Relaxed crystal structures

BaLaMnH6 (F-43m), relaxed in r2SCAN:
{"group": "F-43m", "cell": {"a": 7.58}, "sites": [["Ba", "4a", 0, 0, 0], ["La", "4b", 0.5, 0.5, 0.5], ["Mn", "4c", 0.25, 0.25, 0.25], ["H", "24g", 0.0266, 0.25, 0.25]]}

Li2BaCaH6 (Fm-3m), relaxed in r2SCAN:
{"group": "Fm-3m", "cell": {"a": 7.653}, "sites": [["Ba", "4a", 0, 0, 0], ["Ca", "4b", 0.5, 0.5, 0.5], ["Li", "8c", 0.25, 0.25, 0.25], ["H", "24d", 0, 0.25, 0.25]]}

BaMgH4 (Cmcm), relaxed in r2SCAN:
{"group": "Cmcm", "cell": {"a": 4.169, "b": 13.683, "c": 5.68}, "sites": [["Ba", "4c", 0, 0.1372, 0.25], ["Mg", "4c", 0, 0.4039, 0.25], ["H", "4c", 0, 0.9163, 0.25], ["H", "8f", 0, 0.3109, 0.4917], ["H", "4b", 0, 0.5, 0]]}

NaBaH3 (R-3c), relaxed in r2SCAN:
{"group": "R-3c", "cell": {"a": 6.151, "c": 14.49}, "sites": [["Ba", "6a", 0, 0, 0.25], ["Na", "6b", 0, 0, 0], ["H", "18e", 0.5628, 0, 0.25]]}

Li2BaCaH6 (P4/mmm), relaxed in r2SCAN:
{"group": "P4/mmm", "cell": {"a": 3.806, "c": 7.67}, "sites": [["Ba", "1a", 0, 0, 0], ["Ca", "1b", 0, 0, 0.5], ["Li", "2h", 0.5, 0.5, 0.2705], ["H", "1c", 0.5, 0.5, 0], ["H", "1d", 0.5, 0.5, 0.5], ["H", "4i", 0, 0.5, 0.2709]]}

NaLiBa2H6 (Fm-3m), relaxed in r2SCAN:
{"group": "Fm-3m", "cell": {"a": 8.224}, "sites": [["Ba", "8c", 0.25, 0.25, 0.25], ["Na", "4a", 0, 0, 0], ["Li", "4b", 0.5, 0.5, 0.5], ["H", "24e", 0.262, 0, 0]]}

NaBaH3 (Imma), relaxed in r2SCAN:
{"group": "Imma", "cell": {"a": 5.978, "b": 8.643, "c": 6.154}, "sites": [["Na", "4a", 0, 0, 0], ["Ba", "4e", 0, 0.25, 0.5067], ["H", "4e", 0, 0.25, 0.0719], ["H", "8g", 0.25, 0.9567, 0.25]]}
